Relaxed crystal structures

Ti2SiAsTe2 (P-4m2), relaxed in rev-vdW-DF2:
{"group": "P-4m2", "cell": {"a": 3.61, "c": 9.592}, "sites": [["Ti", "2g", 0, 0.5, 0.2036], ["Si", "1a", 0, 0, 0], ["As", "1b", 0.5, 0.5, 0], ["Te", "2g", 0, 0.5, 0.6595]]}

TiSi2 (Fddd), relaxed in rev-vdW-DF2:
{"group": "Fddd", "origin": 1, "cell": {"a": 8.253, "b": 4.795, "c": 8.554}, "sites": [["Ti", "8a", 0, 0, 0], ["Si", "16e", 0.3368, 0, 0]]}

TiAs (P63/mmc), relaxed in rev-vdW-DF2:
{"group": "P6_3/mmc", "cell": {"a": 3.628, "c": 12.043}, "sites": [["Ti", "4f", "1/3", "2/3", 0.1171], ["As", "2a", 0, 0, 0], ["As", "2d", "1/3", "2/3", 0.75]]}

TiSiTe (P4/nmm), relaxed in rev-vdW-DF2:
{"group": "P4/nmm", "origin": 1, "cell": {"a": 3.562, "c": 9.345}, "sites": [["Ti", "2c", 0, 0.5, 0.2132], ["Si", "2a", 0, 0, 0], ["Te", "2c", 0, 0.5, 0.652]]}

TiSiAs (P4/nmm), relaxed in rev-vdW-DF2:
{"group": "P4/nmm", "origin": 1, "cell": {"a": 3.474, "c": 7.825}, "sites": [["Ti", "2c", 0, 0.5, 0.261], ["Si", "2a", 0, 0, 0], ["As", "2c", 0, 0.5, 0.6169]]}

TiAsTe (Immm), relaxed in rev-vdW-DF2:
{"group": "Immm", "cell": {"a": 3.576, "b": 12.776, "c": 5.303}, "sites": [["Ti", "4h", 0, 0.118, 0.5], ["As", "4j", 0.5, 0, 0.25], ["Te", "4g", 0, 0.2085, 0]]}

TiSi2 (I4/mmm), relaxed in rev-vdW-DF2:
{"group": "I4/mmm", "cell": {"a": 3.196, "c": 8.373}, "sites": [["Ti", "2a", 0, 0, 0], ["Si", "4e", 0, 0, 0.3276]]}

TiTe (P-6m2), relaxed in rev-vdW-DF2:
{"group": "P-6m2", "cell": {"a": 3.648, "c": 3.646}, "sites": [["Ti", "1a", 0, 0, 0], ["Te", "1d", "1/3", "2/3", 0.5]]}

TiAs (P63/mmc), relaxed in rev-vdW-DF2:
{"group": "P6_3/mmc", "cell": {"a": 3.645, "c": 6.081}, "sites": [["Ti", "2a", 0, 0, 0], ["As", "2c", "1/3", "2/3", 0.25]]}

Ti2AsTe2 (R-3m), relaxed in rev-vdW-DF2:
{"group": "R-3m", "cell": {"a": 3.709, "c": 28.583}, "sites": [["As", "3a", 0, 0, 0], ["Ti", "6c", 0, 0, 0.3826], ["Te", "6c", 0, 0, 0.2221]]}
